Relaxed surfaces of LaSnPd6 (P4/mmm)

Miller indices refer to the conventional cell with roughly a = 5.8 Å, c = 4.1 Å. A slab's termination, or an adsorbate's site, needn't be the most stable one. Unless it was free, the lattice is the bulk crystal's, which may come from another functional.

A (201) slab (3 La, 18 Pd and 3 Sn atoms), relaxed in RPBE:
24
Lattice="5.8971 0 0 0 10.2472 0 0 0 20.549" pbc="T T F"
La 0 6.801 7.583
Pd 0 1.802 7.901
Pd 1.51 9.432 7.87
Pd 4.387 9.432 7.87
Sn 2.949 1.712 8.042
Pd 1.513 4.248 8.028
Pd 4.384 4.248 8.028
Pd 2.949 6.811 7.993
Pd 1.465 7.685 10.215
Pd 4.432 7.685 10.215
La 0 0.033 10.275
Pd 2.949 0.033 10.275
Pd 1.465 2.629 10.334
Pd 4.432 2.629 10.334
Pd 0 5.157 10.275
Sn 2.949 5.157 10.275
Pd 1.513 6.065 12.521
Pd 4.384 6.065 12.521
Sn 2.949 8.602 12.507
Pd 2.949 3.503 12.556
Pd 0 8.512 12.648
Pd 1.51 0.882 12.679
Pd 4.387 0.882 12.679
La 0 3.512 12.966

A (201) slab with O added as an adsorbate (3 La, 1 O, 18 Pd and 3 Sn atoms), relaxed in RPBE with the first 16 atoms held:
25
Lattice="5.8971 0 0 0 10.2472 0 0 0 20.549" pbc="T T F"
La 0 6.801 6.333
Pd 1.51 9.432 6.62
Pd 4.387 9.432 6.62
Pd 0 1.802 6.651
Pd 2.949 6.811 6.743
Sn 2.949 1.712 6.792
Pd 1.513 4.248 6.778
Pd 4.384 4.248 6.778
La 0 0.033 9.025
Pd 2.949 0.033 9.025
Pd 0 5.157 9.025
Sn 2.949 5.157 9.025
Pd 1.465 7.685 8.965
Pd 4.432 7.685 8.965
Pd 1.465 2.629 9.084
Pd 4.432 2.629 9.084
Sn 2.948 8.597 11.249
Pd 2.949 3.506 11.287
Pd 1.549 6.091 11.262
Pd 4.348 6.091 11.262
Pd 1.59 0.786 11.448
Pd 4.307 0.786 11.448
Pd 0 8.447 11.367
La 0 3.586 12.009
O 0 1.567 12.639

A (201) slab with O added as an adsorbate (3 La, 1 O, 18 Pd and 3 Sn atoms), relaxed in RPBE with the first 16 atoms held:
25
Lattice="5.8971 0 0 0 10.2472 0 0 0 20.549" pbc="T T F"
La 0 6.801 6.333
Pd 1.51 9.432 6.62
Pd 4.387 9.432 6.62
Pd 0 1.802 6.651
Pd 2.949 6.811 6.743
Sn 2.949 1.712 6.792
Pd 1.513 4.248 6.778
Pd 4.384 4.248 6.778
La 0 0.033 9.025
Pd 2.949 0.033 9.025
Pd 0 5.157 9.025
Sn 2.949 5.157 9.025
Pd 1.465 7.685 8.965
Pd 4.432 7.685 8.965
Pd 1.465 2.629 9.084
Pd 4.432 2.629 9.084
Pd 4.332 6.128 11.247
Pd 2.904 3.475 11.284
Pd 1.48 6.106 11.263
Sn 2.897 8.598 11.26
Pd 4.429 0.796 11.388
Pd 5.863 8.509 11.393
Pd 1.598 0.761 11.524
La 5.715 3.532 12.063
O 1.565 2.594 12.746

A (201) slab with CO added as an adsorbate (1 C, 3 La, 1 O, 18 Pd and 3 Sn atoms), relaxed in RPBE with the first 16 atoms held:
26
Lattice="5.8971 0 0 0 10.2472 0 0 0 20.549" pbc="T T F"
La 0 6.801 6.333
Pd 1.51 9.432 6.62
Pd 4.387 9.432 6.62
Pd 0 1.802 6.651
Pd 2.949 6.811 6.743
Sn 2.949 1.712 6.792
Pd 1.513 4.248 6.778
Pd 4.384 4.248 6.778
La 0 0.033 9.025
Pd 2.949 0.033 9.025
Pd 0 5.157 9.025
Sn 2.949 5.157 9.025
Pd 1.465 7.685 8.965
Pd 4.432 7.685 8.965
Pd 1.465 2.629 9.084
Pd 4.432 2.629 9.084
Sn 2.948 8.517 11.237
Pd 2.949 3.482 11.311
Pd 1.499 6.078 11.278
Pd 4.398 6.079 11.278
Pd 1.497 0.845 11.511
Pd 4.399 0.845 11.511
Pd 0 8.596 11.551
La 0 3.629 11.733
C 0 0.088 12.784
O 0 0.111 13.978

A (201) slab with CO added as an adsorbate (1 C, 3 La, 1 O, 18 Pd and 3 Sn atoms), relaxed in RPBE with the first 16 atoms held:
26
Lattice="5.8971 0 0 0 10.2472 0 0 0 20.549" pbc="T T F"
La 0 6.801 6.333
Pd 1.51 9.432 6.62
Pd 4.387 9.432 6.62
Pd 0 1.802 6.651
Pd 2.949 6.811 6.743
Sn 2.949 1.712 6.792
Pd 1.513 4.248 6.778
Pd 4.384 4.248 6.778
La 0 0.033 9.025
Pd 2.949 0.033 9.025
Pd 0 5.157 9.025
Sn 2.949 5.157 9.025
Pd 1.465 7.685 8.965
Pd 4.432 7.685 8.965
Pd 1.465 2.629 9.084
Pd 4.432 2.629 9.084
Sn 2.949 8.633 11.247
Pd 2.949 3.532 11.33
Pd 1.514 0.897 11.445
Pd 4.384 0.897 11.445
Pd 1.529 6.06 11.354
Pd 4.368 6.061 11.356
Pd 0.001 8.522 11.384
La 0 3.35 11.759
C 2.949 5.184 12.69
O 2.949 5.168 13.886
